Relaxed structures from a DFT study of these cases:
- tetrakis(dimethylamido)hafnium adsorbed on a full inhibitor layer of (dimethylamino)trimethylsilane (bound by SiMe3(NMe2) → SiC5H14N* + ½ H2; 1.9 per nm²), less one molecule per cell, on bare Ru(0001)
- the reaction [C5H14NSi]* + Hf(NMe2)4 → NMe2* + [C5H14NSi]Hf(NMe2)3* (Hf(NMe2)4 = tetrakis(dimethylamido)hafnium) at a full inhibitor layer of (dimethylamino)trimethylsilane (bound by SiMe3(NMe2) → SiC5H14N* + ½ H2; 1.9 per nm²) on bare Ru(0001)
- the reaction Hf(NMe2)4 → C8H23HfN4* + H* (by C-H scission; Hf(NMe2)4 = tetrakis(dimethylamido)hafnium) at a full inhibitor layer of (dimethylamino)trimethylsilane (bound by SiMe3(NMe2) → SiC5H14N* + ½ H2; 1.9 per nm²), less one molecule per cell, on bare Ru(0001)
- tetrakis(dimethylamido)hafnium adsorbed on a full inhibitor layer of (dimethylamino)trimethylsilane (bound by SiMe3(NMe2) → SiC5H14N* + ½ H2; 1.9 per nm²) on bare Ru(0001)
- the reaction Hf(NMe2)4 → C8H23HfN4* + H* (by C-H scission; Hf(NMe2)4 = tetrakis(dimethylamido)hafnium) at a full inhibitor layer of (dimethylamino)trimethylsilane (bound by SiMe3(NMe2) → SiC5H14N* + ½ H2; 1.9 per nm²) on bare Ru(0001)

They can include metastable forms and reference structures, such as a clean host or a free molecule. Learned potentials proposed many of the starting structures, and made any amorphous part.

A slab (C23H66HfN7Ru100Si3), relaxed in r2SCAN+rVV10 with the first 50 atoms held:
200
Lattice="13.485 0 0 -6.7425 11.6784 0 0 0 30" pbc="T T F"
Ru 0 1.557 6
Ru 2.697 1.557 6
Ru 5.394 1.557 6
Ru 8.091 1.557 6
Ru 10.788 1.557 6
Ru -1.349 3.893 6
Ru 1.348 3.893 6
Ru 4.045 3.893 6
Ru 6.742 3.893 6
Ru 9.439 3.893 6
Ru -2.697 6.229 6
Ru 0 6.229 6
Ru 2.697 6.229 6
Ru 5.394 6.229 6
Ru 8.091 6.229 6
Ru -4.046 8.564 6
Ru -1.349 8.564 6
Ru 1.348 8.564 6
Ru 4.045 8.564 6
Ru 6.742 8.564 6
Ru -5.394 10.9 6
Ru -2.697 10.9 6
Ru 0 10.9 6
Ru 2.697 10.9 6
Ru 5.394 10.9 6
Ru 1.348 0.779 8.126
Ru 4.045 0.779 8.126
Ru 6.742 0.779 8.126
Ru 9.439 0.779 8.126
Ru 12.136 0.779 8.126
Ru 0 3.114 8.126
Ru 2.697 3.114 8.126
Ru 5.394 3.114 8.126
Ru 8.091 3.114 8.126
Ru 10.788 3.114 8.126
Ru -1.349 5.45 8.126
Ru 1.348 5.45 8.126
Ru 4.045 5.45 8.126
Ru 6.742 5.45 8.126
Ru 9.439 5.45 8.126
Ru -2.697 7.786 8.126
Ru 0 7.786 8.126
Ru 2.697 7.786 8.126
Ru 5.394 7.786 8.126
Ru 8.091 7.786 8.126
Ru -4.046 10.121 8.126
Ru -1.349 10.121 8.126
Ru 1.348 10.121 8.126
Ru 4.045 10.121 8.126
Ru 6.742 10.121 8.126
Ru 1.347 3.885 10.243
Ru 4.047 3.895 10.249
Ru 6.74 3.899 10.249
Ru -0.002 6.223 10.242
Ru -4.057 8.567 10.236
Ru 1.351 8.572 10.249
Ru -5.381 10.9 10.207
Ru -2.69 10.904 10.228
Ru 2.681 1.547 10.258
Ru 0.011 1.554 10.261
Ru 5.402 1.564 10.253
Ru 8.092 1.555 10.259
Ru 10.787 1.554 10.253
Ru -1.338 3.892 10.251
Ru 9.44 3.891 10.26
Ru -2.695 6.226 10.256
Ru 2.699 6.227 10.26
Ru 5.399 6.218 10.266
Ru 8.075 6.229 10.254
Ru -1.337 8.58 10.256
Ru 4.04 8.562 10.25
Ru 6.736 8.562 10.251
Ru 0.011 10.898 10.257
Ru 2.693 10.892 10.262
Ru 5.397 10.903 10.257
Ru 4.065 0.812 12.286
Ru 6.725 0.796 12.305
Ru 9.47 0.79 12.295
Ru 12.079 0.77 12.297
Ru 2.734 3.104 12.297
Ru 5.359 3.094 12.286
Ru 8.105 3.081 12.291
Ru 10.772 3.103 12.292
Ru 4.015 5.443 12.291
Ru 9.463 5.435 12.276
Ru -1.371 5.479 12.279
Ru 1.368 5.459 12.285
Ru -0.001 7.741 12.279
Ru 8.13 7.746 12.34
Ru -2.676 7.8 12.282
Ru 2.715 7.767 12.291
Ru 5.375 7.787 12.308
Ru -4.041 10.132 12.317
Ru -1.38 10.115 12.342
Ru 4.063 10.126 12.289
Ru 6.737 10.113 12.32
Ru -0.026 3.162 12.398
Ru 6.745 5.414 12.4
Ru 1.363 10.112 12.395
Ru 1.337 0.814 12.505
C -5.285 10.858 13.754
H 7.147 10.339 14.054
C 8.665 7.503 14.409
C -1.627 9.735 14.449
H 6.959 1.171 14.502
H 5.016 7.825 14.541
Si 0.758 1.675 14.645
N -0.081 3.319 14.603
H 7.717 3.304 14.573
H 9.523 6.829 14.589
H 2.462 8.116 14.613
N 6.822 5.224 14.693
H 0.696 7.911 14.686
H -1.705 8.665 14.693
N 1.361 9.93 14.69
H 11.431 2.566 14.802
H 5.358 3.705 14.819
H -1.907 4.333 14.821
H 1.708 4.441 14.796
H 8.864 4.636 14.843
H 0.21 5.392 14.836
H -4.512 8.477 14.808
H -2.55 10.205 14.814
H -4.847 10.821 14.761
H 4.717 5.353 14.914
H 3.437 10.269 14.886
H 9.186 0.051 14.988
C 7.868 4.264 15.096
C 1.534 8.513 15.061
H 12.16 0.32 15.176
C -1.439 3.399 15.155
C 0.676 4.449 15.152
C 5.545 4.709 15.222
H 3.001 2.613 15.323
C 2.495 10.677 15.274
C 6.509 0.69 15.389
Si 7.232 6.862 15.362
C 5.691 7.912 15.412
Si -0.23 10.503 15.367
H 5.483 1.062 15.462
H 5.96 8.968 15.491
C 13.052 0.653 15.718
C 2.261 1.946 15.772
H 2.757 0.982 15.928
H 1.601 8.379 16.148
H 6.821 11.437 16.082
H 7.821 4.058 16.175
H -2.349 5.992 16.193
H -0.918 7.029 16.175
H 7.074 1.064 16.25
H -1.413 3.393 16.255
H 0.67 4.408 16.252
H 5.571 4.64 16.32
H 3.122 6.391 16.33
H 5.09 7.648 16.288
H 2.505 10.59 16.37
H 12.731 1.224 16.593
H 1.971 2.344 16.751
C -1.748 6.69 16.796
H -2.391 7.56 17.009
H 2.653 4.91 17.176
C 7.702 6.612 17.171
C -0.253 10.013 17.192
C 3.018 5.93 17.324
H 8.65 6.085 17.287
H -0.281 8.935 17.362
H 7.82 7.597 17.634
H -1.162 10.434 17.636
H 6.938 6.077 17.744
H 3.006 8.567 17.723
H 0.594 10.423 17.749
H 4.03 5.858 17.755
N -1.261 6.068 17.999
N 2.136 6.687 18.191
H 10.607 4.714 18.268
H 0.517 1.951 18.529
C 2.749 7.939 18.59
H -0.908 2.978 18.735
C -2.34 5.516 18.799
Hf 0.473 5.843 19.03
H -3.078 6.281 19.084
H 3.687 7.768 19.142
C 0.052 2.705 19.18
H 2.716 2.792 19.226
H 2.076 8.51 19.233
N 0.895 3.869 19.336
H -1.957 5.081 19.735
C 2.195 3.516 19.871
H 2.838 4.4 19.95
H -0.151 2.214 20.144
H -1.281 8.109 20.08
N 0.23 6.836 20.79
H 2.121 3.067 20.874
C -0.726 7.903 20.999
H -0.228 8.836 21.303
H 1.695 5.734 21.818
H -1.453 7.654 21.787
C 0.982 6.544 21.991
H 1.551 7.421 22.335
H 0.327 6.235 22.819

A slab (C23H66HfN7Ru100Si3), relaxed in r2SCAN+rVV10 with the first 50 atoms held:
200
Lattice="13.485 0 0 -6.7425 11.6784 0 0 0 30" pbc="T T F"
Ru 0 1.557 6
Ru 2.697 1.557 6
Ru 5.394 1.557 6
Ru 8.091 1.557 6
Ru 10.788 1.557 6
Ru -1.349 3.893 6
Ru 1.348 3.893 6
Ru 4.045 3.893 6
Ru 6.742 3.893 6
Ru 9.439 3.893 6
Ru -2.697 6.229 6
Ru 0 6.229 6
Ru 2.697 6.229 6
Ru 5.394 6.229 6
Ru 8.091 6.229 6
Ru -4.046 8.564 6
Ru -1.349 8.564 6
Ru 1.348 8.564 6
Ru 4.045 8.564 6
Ru 6.742 8.564 6
Ru -5.394 10.9 6
Ru -2.697 10.9 6
Ru 0 10.9 6
Ru 2.697 10.9 6
Ru 5.394 10.9 6
Ru 1.348 0.779 8.126
Ru 4.045 0.779 8.126
Ru 6.742 0.779 8.126
Ru 9.439 0.779 8.126
Ru 12.136 0.779 8.126
Ru 0 3.114 8.126
Ru 2.697 3.114 8.126
Ru 5.394 3.114 8.126
Ru 8.091 3.114 8.126
Ru 10.788 3.114 8.126
Ru -1.349 5.45 8.126
Ru 1.348 5.45 8.126
Ru 4.045 5.45 8.126
Ru 6.742 5.45 8.126
Ru 9.439 5.45 8.126
Ru -2.697 7.786 8.126
Ru 0 7.786 8.126
Ru 2.697 7.786 8.126
Ru 5.394 7.786 8.126
Ru 8.091 7.786 8.126
Ru -4.046 10.121 8.126
Ru -1.349 10.121 8.126
Ru 1.348 10.121 8.126
Ru 4.045 10.121 8.126
Ru 6.742 10.121 8.126
Ru 0.003 1.568 10.248
Ru 10.785 1.553 10.25
Ru 4.051 3.902 10.249
Ru 9.444 3.892 10.249
Ru 0.005 6.221 10.25
Ru 8.078 6.227 10.247
Ru -1.343 8.56 10.25
Ru 4.036 8.565 10.247
Ru 6.736 8.562 10.246
Ru 2.694 1.564 10.252
Ru 5.397 1.564 10.253
Ru 8.09 1.561 10.251
Ru -1.336 3.892 10.254
Ru 1.343 3.889 10.263
Ru 6.738 3.904 10.256
Ru -2.692 6.223 10.255
Ru 2.697 6.228 10.258
Ru 5.4 6.224 10.261
Ru -4.058 8.556 10.251
Ru 1.347 8.572 10.263
Ru -5.395 10.915 10.252
Ru -2.684 10.894 10.253
Ru 0.01 10.89 10.251
Ru 2.689 10.89 10.257
Ru 5.387 10.9 10.254
Ru 1.342 0.746 12.332
Ru 12.107 0.749 12.275
Ru 4.062 0.797 12.282
Ru 6.736 0.819 12.276
Ru 9.461 0.794 12.289
Ru 2.73 3.133 12.314
Ru 5.399 3.096 12.289
Ru 8.099 3.084 12.289
Ru 10.765 3.122 12.286
Ru 9.481 5.434 12.273
Ru -1.363 5.458 12.289
Ru 1.372 5.473 12.293
Ru 4.021 5.466 12.294
Ru -2.688 7.768 12.286
Ru 0.004 7.752 12.311
Ru 2.708 7.755 12.294
Ru 5.367 7.801 12.305
Ru 8.126 7.792 12.33
Ru -4.046 10.119 12.277
Ru -1.369 10.145 12.334
Ru 4.066 10.125 12.29
Ru 6.72 10.121 12.283
Ru -0.018 3.103 12.393
Ru 6.762 5.446 12.398
Ru 1.35 10.138 12.403
C 1.287 0.331 14.433
H 2.863 3.654 14.434
C 8.613 7.931 14.41
C -1.695 10.464 14.427
H 9.214 0.398 14.649
H 11.215 2.991 14.645
H 7.943 3.521 14.627
H 0.209 7.363 14.551
H 4.931 7.756 14.626
N -0.148 2.994 14.682
N 6.949 5.396 14.687
H -3.889 7.507 14.677
N 1.33 10.289 14.703
H -6.293 11.358 14.726
H -1.814 11.526 14.7
H 7.461 0.646 14.818
H 11.955 1.38 14.792
H 9.025 4.93 14.751
H -4.879 8.974 14.764
H -2.597 9.941 14.782
H -4.53 11.519 14.778
H 5.593 3.794 14.883
H -0.923 4.947 14.864
H 0.843 4.855 14.914
H 2.361 8.448 14.941
H 3.392 9.887 14.889
H 4.846 5.396 14.957
C 8.298 0.009 15.124
C 12.043 2.427 15.107
C 8.065 4.518 15.086
H 3.637 2.261 15.211
C -0.075 4.359 15.238
Si 1.198 1.942 15.32
C 2.777 2.932 15.275
C 5.719 4.816 15.265
Si 7.272 7.068 15.34
H 5.862 9.086 15.315
C 2.44 9.49 15.261
H -1.307 7.498 15.442
C -0.277 7.865 15.407
C 5.663 8.014 15.41
Si -0.28 9.731 15.354
H 8.425 0.078 16.213
H 11.925 2.487 16.198
H 2.886 3.542 16.18
H 8.094 4.385 16.176
H -0.118 4.345 16.337
H 0.246 7.508 16.302
H 5.768 4.766 16.364
H 5.164 7.844 16.37
H 2.449 9.538 16.361
H 2.248 5.727 16.542
C 0.83 1.639 17.146
H 3.875 6.144 17.078
C 7.806 6.849 17.136
H 8.775 6.355 17.235
C -0.354 10.295 17.153
H -0.456 11.378 17.25
H -0.05 1.011 17.302
H 4.812 2.019 17.26
C 2.817 6.187 17.364
H 2.533 7.252 17.398
H 1.685 1.1 17.565
H 7.018 2.972 17.639
H 7.914 7.851 17.563
H -1.242 9.845 17.608
H 0.706 2.559 17.726
H 7.071 6.315 17.748
H 0.508 9.979 17.747
C 4.556 2.278 18.299
H 3.477 2.46 18.328
H 0.563 5.046 18.326
N 2.601 5.533 18.639
C 6.712 3.225 18.668
N 5.285 3.442 18.757
H 4.767 1.389 18.917
H 4.378 8.146 18.896
H 7.265 4.121 18.964
C 1.215 5.567 19.044
H 6.126 8.413 19.002
H 0.842 6.6 19.121
H 7.041 2.392 19.311
C 5.249 8.032 19.544
Hf 4.281 4.995 19.655
N 5.417 6.648 19.923
H 1.095 5.092 20.019
H 7.516 6.674 20.256
H 5.104 8.678 20.423
C 6.574 6.435 20.771
H 3.261 2.41 20.852
H 6.633 5.384 21.091
N 3.676 4.37 21.491
H 6.526 7.045 21.686
C 3.294 3.001 21.772
H 2.297 2.951 22.234
H 3.998 2.505 22.459
H 3.994 6.203 22.464
C 3.684 5.18 22.691
H 2.685 5.227 23.151
H 4.371 4.778 23.452

A slab (C23H66HfN7Ru100Si3), relaxed in r2SCAN+rVV10 with the first 50 atoms held:
200
Lattice="13.485 0 0 -6.7425 11.6784 0 0 0 30" pbc="T T F"
Ru 0 1.557 6
Ru 2.697 1.557 6
Ru 5.394 1.557 6
Ru 8.091 1.557 6
Ru 10.788 1.557 6
Ru -1.349 3.893 6
Ru 1.348 3.893 6
Ru 4.045 3.893 6
Ru 6.742 3.893 6
Ru 9.439 3.893 6
Ru -2.697 6.229 6
Ru 0 6.229 6
Ru 2.697 6.229 6
Ru 5.394 6.229 6
Ru 8.091 6.229 6
Ru -4.046 8.564 6
Ru -1.349 8.564 6
Ru 1.348 8.564 6
Ru 4.045 8.564 6
Ru 6.742 8.564 6
Ru -5.394 10.9 6
Ru -2.697 10.9 6
Ru 0 10.9 6
Ru 2.697 10.9 6
Ru 5.394 10.9 6
Ru 1.348 0.779 8.126
Ru 4.045 0.779 8.126
Ru 6.742 0.779 8.126
Ru 9.439 0.779 8.126
Ru 12.136 0.779 8.126
Ru 0 3.114 8.126
Ru 2.697 3.114 8.126
Ru 5.394 3.114 8.126
Ru 8.091 3.114 8.126
Ru 10.788 3.114 8.126
Ru -1.349 5.45 8.126
Ru 1.348 5.45 8.126
Ru 4.045 5.45 8.126
Ru 6.742 5.45 8.126
Ru 9.439 5.45 8.126
Ru -2.697 7.786 8.126
Ru 0 7.786 8.126
Ru 2.697 7.786 8.126
Ru 5.394 7.786 8.126
Ru 8.091 7.786 8.126
Ru -4.046 10.121 8.126
Ru -1.349 10.121 8.126
Ru 1.348 10.121 8.126
Ru 4.045 10.121 8.126
Ru 6.742 10.121 8.126
Ru 4.051 3.902 10.25
Ru 9.444 3.891 10.249
Ru 8.078 6.227 10.247
Ru -4.059 8.555 10.248
Ru 4.037 8.565 10.247
Ru 6.734 8.562 10.244
Ru -2.683 10.892 10.25
Ru 0.009 10.889 10.249
Ru 0.004 1.568 10.25
Ru 2.696 1.565 10.251
Ru 5.398 1.566 10.253
Ru 8.09 1.561 10.251
Ru 10.785 1.553 10.251
Ru -1.335 3.891 10.257
Ru 1.344 3.888 10.263
Ru 6.737 3.904 10.257
Ru -2.691 6.222 10.254
Ru 0.005 6.222 10.25
Ru 2.697 6.227 10.262
Ru 5.4 6.225 10.263
Ru -1.342 8.558 10.251
Ru 1.345 8.571 10.261
Ru -5.395 10.916 10.251
Ru 2.69 10.889 10.256
Ru 5.386 10.9 10.252
Ru 1.341 0.746 12.333
Ru 4.061 0.792 12.284
Ru 6.738 0.82 12.275
Ru 9.463 0.792 12.289
Ru 12.105 0.751 12.276
Ru 2.73 3.132 12.312
Ru 5.396 3.099 12.291
Ru 8.097 3.087 12.29
Ru 10.766 3.122 12.288
Ru 9.48 5.425 12.27
Ru -1.36 5.458 12.291
Ru 1.371 5.471 12.298
Ru 4.021 5.463 12.298
Ru -2.695 7.769 12.291
Ru 0.005 7.75 12.308
Ru 2.705 7.756 12.295
Ru 5.369 7.8 12.305
Ru 8.132 7.79 12.322
Ru -4.047 10.12 12.274
Ru -1.371 10.146 12.329
Ru 4.066 10.125 12.289
Ru 6.724 10.121 12.282
Ru -0.015 3.103 12.401
Ru 6.766 5.446 12.401
Ru 1.343 10.137 12.396
C 1.243 0.294 14.425
C 8.746 7.89 14.369
C -1.722 10.52 14.406
H 2.968 3.53 14.53
H 9.248 0.367 14.634
H 7.854 3.501 14.647
H -3.769 7.421 14.615
H 0.128 7.379 14.635
H 5.058 7.842 14.629
N -0.13 2.991 14.699
H 11.236 3.059 14.667
N 6.962 5.425 14.697
H -4.701 8.928 14.74
N 1.307 10.295 14.678
H -6.36 11.342 14.703
H -1.829 11.587 14.665
H 7.498 0.669 14.772
H 11.919 1.423 14.81
H 9.009 4.845 14.795
H -2.628 10.01 14.771
H -4.594 11.454 14.777
H 0.922 4.818 14.912
H -0.842 4.965 14.913
H 4.857 5.536 14.945
H 2.292 8.431 14.864
H 3.357 9.847 14.922
H 5.53 3.9 14.953
C 8.311 0.008 15.095
C 12.043 2.466 15.127
C 8.023 4.486 15.113
H 6.067 9.172 15.187
C 2.384 9.453 15.239
Si 1.177 1.893 15.339
C -0.003 4.351 15.26
C 5.7 4.931 15.286
Si 7.377 7.09 15.32
Si -0.314 9.785 15.345
H 3.624 2.138 15.396
C 2.785 2.839 15.374
C 5.823 8.122 15.374
H -1.371 7.573 15.542
C -0.337 7.923 15.474
H 8.422 0.082 16.184
H 11.931 2.526 16.218
H 8.023 4.35 16.204
H 2.83 3.457 16.277
H 2.353 9.437 16.339
H -0.013 4.332 16.361
H 5.743 4.943 16.386
H 1.956 6.244 16.355
H 3.505 7.087 16.378
H 0.193 7.619 16.384
H 5.345 8.061 16.358
H 4.337 11.214 16.898
C 2.856 6.434 16.957
C 0.762 1.563 17.15
H 3.368 5.467 17.079
C 7.93 6.868 17.11
C -0.37 10.397 17.128
H 8.887 6.348 17.192
H -0.502 11.479 17.2
H -0.104 0.909 17.269
H 8.068 7.867 17.535
H 1.618 1.047 17.597
H -1.237 9.932 17.607
H 6.397 9.908 17.566
H 0.591 2.471 17.735
H 7.2 6.348 17.739
H 0.509 10.116 17.719
C 4.042 11.096 17.954
H 2.951 11.172 18.003
N 2.543 7.021 18.235
H 11.202 0.275 18.506
N 4.498 9.836 18.504
H 0.669 6.068 18.57
C 5.945 9.793 18.563
C 1.67 6.163 19.017
H 6.284 8.842 18.98
H 2.086 5.15 19.126
H 6.348 10.603 19.192
Hf 3.225 8.522 19.419
H 4.799 5.919 19.627
H 0.015 8.429 19.894
H 1.531 6.559 20.034
H -0.307 10.149 20.12
N 1.72 9.587 20.297
C 0.312 9.309 20.469
C 5.032 6.321 20.618
H 1.544 11.677 20.587
H 6.127 6.412 20.695
N 4.375 7.595 20.819
H 3.169 11.023 20.831
C 2.103 10.812 20.975
H 4.717 5.577 21.365
H 0.056 9.13 21.524
C 4.649 8.138 22.131
H 1.917 10.76 22.058
H 5.727 8.3 22.288
H 4.146 9.099 22.269
H 4.301 7.467 22.932

A slab (C23H66HfN7Ru100Si3), relaxed in r2SCAN+rVV10 with the first 50 atoms held:
200
Lattice="13.485 0 0 -6.7425 11.6784 0 0 0 30" pbc="T T F"
Ru 0 1.557 6
Ru 2.697 1.557 6
Ru 5.394 1.557 6
Ru 8.091 1.557 6
Ru 10.788 1.557 6
Ru -1.349 3.893 6
Ru 1.348 3.893 6
Ru 4.045 3.893 6
Ru 6.742 3.893 6
Ru 9.439 3.893 6
Ru -2.697 6.229 6
Ru 0 6.229 6
Ru 2.697 6.229 6
Ru 5.394 6.229 6
Ru 8.091 6.229 6
Ru -4.046 8.564 6
Ru -1.349 8.564 6
Ru 1.348 8.564 6
Ru 4.045 8.564 6
Ru 6.742 8.564 6
Ru -5.394 10.9 6
Ru -2.697 10.9 6
Ru 0 10.9 6
Ru 2.697 10.9 6
Ru 5.394 10.9 6
Ru 1.348 0.779 8.126
Ru 4.045 0.779 8.126
Ru 6.742 0.779 8.126
Ru 9.439 0.779 8.126
Ru 12.136 0.779 8.126
Ru 0 3.114 8.126
Ru 2.697 3.114 8.126
Ru 5.394 3.114 8.126
Ru 8.091 3.114 8.126
Ru 10.788 3.114 8.126
Ru -1.349 5.45 8.126
Ru 1.348 5.45 8.126
Ru 4.045 5.45 8.126
Ru 6.742 5.45 8.126
Ru 9.439 5.45 8.126
Ru -2.697 7.786 8.126
Ru 0 7.786 8.126
Ru 2.697 7.786 8.126
Ru 5.394 7.786 8.126
Ru 8.091 7.786 8.126
Ru -4.046 10.121 8.126
Ru -1.349 10.121 8.126
Ru 1.348 10.121 8.126
Ru 4.045 10.121 8.126
Ru 6.742 10.121 8.126
Ru 2.693 1.566 10.239
Ru 5.398 1.571 10.244
Ru 8.096 1.559 10.249
Ru 4.046 3.893 10.249
Ru 9.44 3.888 10.249
Ru -2.686 6.22 10.245
Ru -1.338 8.561 10.239
Ru 4.044 8.566 10.25
Ru 6.735 8.558 10.241
Ru 0.005 10.887 10.25
Ru 5.383 10.895 10.245
Ru 0.008 1.567 10.25
Ru 10.784 1.56 10.252
Ru -1.338 3.888 10.253
Ru 1.348 3.885 10.26
Ru 6.741 3.904 10.255
Ru 0 6.228 10.251
Ru 2.697 6.227 10.259
Ru 5.402 6.232 10.261
Ru 8.078 6.23 10.251
Ru -4.058 8.571 10.254
Ru 1.342 8.568 10.26
Ru -5.381 10.907 10.253
Ru -2.698 10.884 10.253
Ru 2.689 10.894 10.252
Ru 12.13 0.748 12.296
Ru 1.306 0.754 12.339
Ru 4.036 0.773 12.297
Ru 6.72 0.803 12.293
Ru 9.448 0.806 12.291
Ru 2.722 3.121 12.293
Ru 5.363 3.133 12.286
Ru 8.111 3.093 12.291
Ru 10.761 3.109 12.291
Ru 4.028 5.444 12.296
Ru -1.315 5.465 12.287
Ru 1.358 5.473 12.295
Ru 9.473 5.456 12.295
Ru -2.692 7.798 12.3
Ru -0.004 7.762 12.296
Ru 2.713 7.767 12.296
Ru 5.373 7.803 12.295
Ru 8.138 7.757 12.341
Ru -4.045 10.12 12.303
Ru 4.049 10.087 12.285
Ru 6.756 10.11 12.301
Ru -1.348 10.171 12.34
Ru 0.005 3.143 12.406
Ru 6.711 5.441 12.412
Ru 1.377 10.098 12.404
C 0.041 0.229 14.038
C 9.231 6.919 14.034
C -1.168 11.537 14.027
H 6.333 0.739 14.142
H 12.39 0.464 14.157
H 9.604 5.82 14.151
H 4.654 0.308 14.461
H -3.399 7.489 14.461
H 6.846 10.884 14.468
N 0.018 3.1 14.734
N 1.352 10.146 14.72
H 8.686 0.511 14.802
H 6.556 3.359 14.842
H -1.676 4.349 14.836
N 6.763 5.456 14.762
H 3.271 11.016 14.794
H 3.056 1.995 14.947
H 11.434 2.62 14.874
H 8.234 3.92 14.854
H 1.91 4.052 14.921
H 0.517 5.14 14.925
H 2.886 8.71 14.928
H 4.751 4.851 14.964
H 4.989 6.601 15.006
H 1.25 8.04 14.957
H -1.112 8.062 15
H 6.183 8.628 14.998
C -1.348 3.38 15.23
C 7.228 4.132 15.233
C 2.265 11.213 15.184
Si 0.62 1.477 15.293
C 0.885 4.167 15.276
C 5.41 5.649 15.329
Si 7.875 6.789 15.303
C 1.863 8.878 15.29
Si -0.351 10.44 15.29
C 2.436 1.533 15.719
C 6.931 8.337 15.739
H 2.778 0.499 15.836
C -1.205 8.85 15.753
H 7.658 9.154 15.807
H -2.273 9.071 15.864
H -1.374 3.417 16.328
H 7.232 4.077 16.33
H 2.3 6.387 16.318
H 2.31 11.245 16.279
H 0.872 4.162 16.374
H 5.437 5.605 16.429
H 1.876 8.916 16.39
H 6.831 0.773 16.732
H 2.593 2.052 16.67
H 6.456 8.228 16.718
H -0.831 8.479 16.712
H 12.179 0.934 16.826
H 9.349 5.403 16.806
C -0.228 1.08 16.927
C 8.677 6.256 16.923
C -0.24 11.422 16.894
H 4.278 10.236 17.022
H -0.053 6.307 17.244
H 0.193 0.143 17.307
H 9.275 7.094 17.297
C 2.632 6.293 17.364
H 3.609 6.782 17.437
H -1.234 11.462 17.351
H 2.792 5.221 17.561
H 0.439 10.964 17.619
H -0.056 1.846 17.689
H 7.944 6.011 17.698
H 4.537 8.704 17.856
C 4.355 9.773 18.017
H 9.56 0.303 18.234
C 0.399 6.236 18.245
N 1.696 6.874 18.305
H 0.463 5.163 18.491
H 5.255 10.185 18.5
N 3.173 9.974 18.83
H -0.291 6.694 18.958
H -0.182 9.28 19.043
C 2.962 11.37 19.139
Hf 2.307 8.304 19.638
H 10.566 0.122 19.674
H 2.078 11.495 19.768
C -0.356 9.338 20.128
H -1.261 8.747 20.335
H 3.167 5.469 20.423
H -0.583 10.39 20.356
H 4.927 5.675 20.475
N 3.796 7.449 20.724
C 3.975 6.023 20.906
H 5.855 7.917 20.909
N 0.794 8.85 20.862
H 4.742 9.275 21.151
C 4.876 8.204 21.326
H 3.983 5.748 21.971
C 0.6 8.878 22.291
H 4.929 8.043 22.413
H -0.254 8.257 22.598
H 0.404 9.898 22.653
H 1.49 8.504 22.799
